Relaxed structures from a DFT study of a 5-layer stack of WSe2 in AbA CaC BcB CbC BaB stacking; sites lettered from the bottom, anions in capitals

They can include metastable forms, forms that only their symmetry keeps from distorting, and reference structures, such as a clean host or a free molecule. Many lattices were held, and may come from another functional.

A free-standing sheet (10 Se and 5 W atoms), relaxed in r2SCAN+rVV10:
15
Lattice="2.8606 -1.6516 0 2.8606 1.6516 0 0 0 44" pbc="T T F"
Se 0 0 7.118
W 1.907 0 8.785
Se 0 0 10.452
Se 3.814 0 13.73
W 0 0 15.399
Se 3.814 0 17.066
Se 1.907 0 20.336
W 3.814 0 22.004
Se 1.907 0 23.672
Se 3.814 0 26.931
W 1.907 0 28.599
Se 3.814 0 30.267
Se 1.907 0 33.546
W 0 0 35.214
Se 1.907 0 36.881

A free-standing sheet (10 Se and 5 W atoms), relaxed in rev-vdW-DF2:
15
Lattice="2.857 -1.6495 0 2.857 1.6495 0 0 0 44" pbc="T T F"
Se 0 0 7.193
W 1.905 0 8.88
Se 0 0 10.567
Se 3.809 0 13.752
W 0 0 15.441
Se 3.809 0 17.128
Se 1.905 0 20.314
W 3.809 0 22.002
Se 1.905 0 23.691
Se 3.809 0 26.869
W 1.905 0 28.558
Se 3.809 0 30.246
Se 1.905 0 33.433
W 0 0 35.12
Se 1.905 0 36.807

A free-standing sheet (10 Se and 5 W atoms), relaxed in optB86b-vdW:
15
Lattice="2.855 -1.6483 0 2.855 1.6483 0 0 0 44" pbc="T T F"
Se 0 0 7.166
W 1.903 0 8.853
Se 0 0 10.541
Se 3.807 0 13.739
W 0 0 15.429
Se 3.807 0 17.116
Se 1.903 0 20.314
W 3.807 0 22.003
Se 1.903 0 23.692
Se 3.807 0 26.881
W 1.903 0 28.57
Se 3.807 0 30.259
Se 1.903 0 33.458
W 0 0 35.146
Se 1.903 0 36.833

A free-standing sheet (10 Se and 5 W atoms), relaxed in LDA:
15
Lattice="2.8167 -1.6262 0 2.8167 1.6262 0 0 0 44" pbc="T T F"
Se 0 0 7.474
W 1.878 0 9.145
Se 0 0 10.817
Se 3.756 0 13.897
W 0 0 15.571
Se 3.756 0 17.243
Se 1.878 0 20.332
W 3.756 0 22.005
Se 1.878 0 23.679
Se 3.756 0 26.752
W 1.878 0 28.425
Se 3.756 0 30.099
Se 1.878 0 33.181
W 0 0 34.853
Se 1.878 0 36.524
